Relaxed point defects in Li2Si2O5 (Ccc2)

Each is one defect in a periodic cell, named by the atoms that it adds and removes. Nearby atoms may have rearranged, and its site needn't be the most stable one. Unless it was free, the lattice is the bulk crystal's, which may come from another functional.

One Si vacancy (Li24O60Si23, net moment 2 μB), relaxed in r2SCAN:
107
Lattice="5.8036 0 -9.5587 8.7054 7.3175 0 23.2145 0 -9.5587" pbc="T T T"
O 28.482 1.608 -17.537
O 32.537 5.374 -17.523
O 30.521 3.639 -17.287
Si 31.104 5.184 -16.758
Li 33.948 6.562 -16.684
Li 27.059 0.829 -16.629
O 31.401 5.207 -15.154
O 23.758 2.084 -15.119
O 21.329 1.02 -14.807
O 28.048 6.261 -14.785
O 33.805 6.326 -14.771
O 27.085 1.044 -14.73
O 27.452 3.648 -14.614
Si 28.137 2.182 -14.359
Li 19.457 0.825 -14.323
Li 25.239 0.901 -14.308
Si 22.298 2.184 -14.347
Si 27.002 5.159 -14.334
Li 29.902 6.445 -14.338
O 16.864 1.995 -12.73
O 22.65 2.059 -12.742
O 20.838 5.324 -12.708
O 26.661 5.356 -12.727
O 19.351 1.082 -12.411
O 25.108 1.087 -12.378
O 30.01 6.281 -12.422
O 24.653 3.713 -12.254
O 24.198 6.325 -12.343
O 18.83 3.688 -12.229
Li 21.219 0.857 -11.959
Si 24.094 2.226 -11.951
Li 28.151 6.517 -11.963
Li 15.355 0.888 -11.918
Si 18.316 2.181 -11.949
Si 19.394 5.167 -11.907
Si 25.221 5.19 -11.936
Li 22.316 6.504 -11.924
O 23.758 2.106 -10.352
O 12.144 1.978 -10.347
O 17.956 2.038 -10.345
O 19.773 5.278 -10.306
O 25.605 5.309 -10.331
O 21.309 1.088 -10.071
O 15.479 1.103 -9.991
O 22.233 6.269 -10.001
O 28.055 6.351 -10.046
O 9.629 1.131 -9.936
O 16.384 6.38 -9.936
O 16.003 3.735 -9.823
O 27.668 3.727 -9.818
Li 7.747 0.998 -9.607
Si 16.512 2.218 -9.552
O 21.785 3.66 -9.618
Si 27.077 5.208 -9.579
Li 18.269 6.545 -9.569
Li 24.095 6.496 -9.578
Li 13.617 0.845 -9.546
Li 19.466 0.909 -9.538
Si 22.349 2.143 -9.464
Si 10.725 2.207 -9.54
Si 15.395 5.207 -9.536
Si 21.221 5.159 -9.502
Li 29.912 6.54 -9.534
O 16.875 2.054 -7.95
O 11.116 2.018 -7.947
O 15.035 5.327 -7.927
O 20.822 5.421 -7.92
O 8.217 2.674 -7.71
O 13.567 1.031 -7.611
O 19.355 1.125 -7.61
O 12.53 6.238 -7.621
O 24.201 6.221 -7.63
O 18.347 6.362 -7.603
O 13.113 3.643 -7.399
O 18.812 3.757 -7.435
Li 15.418 0.839 -7.174
Si 18.325 2.235 -7.161
Li 9.758 0.884 -7.12
Si 12.558 2.154 -7.148
Si 13.578 5.166 -7.139
Si 19.383 5.24 -7.141
Li 16.571 6.148 -7.071
Li 22.343 6.476 -7.132
O 12.171 1.969 -5.555
O 6.384 2.063 -5.458
O 13.933 5.353 -5.538
O 19.736 5.4 -5.542
O 9.67 1.088 -5.254
O 16.432 6.248 -5.219
O 15.877 3.654 -5.062
O 10.265 3.695 -5.037
Li 7.742 0.927 -4.829
Si 10.722 2.171 -4.774
Si 9.634 5.151 -4.765
Si 15.376 5.162 -4.751
Li 12.473 6.526 -4.707
Li 18.265 6.544 -4.697
O 9.251 5.301 -3.17
O 5.201 2.081 -3.136
O 7.694 1.049 -2.855
O 12.572 6.308 -2.755
O 7.262 3.662 -2.62
Li 3.765 0.916 -2.384
Si 6.673 2.171 -2.404
Si 7.797 5.158 -2.381
Li 10.699 6.538 -2.348
O 8.156 5.341 -0.777
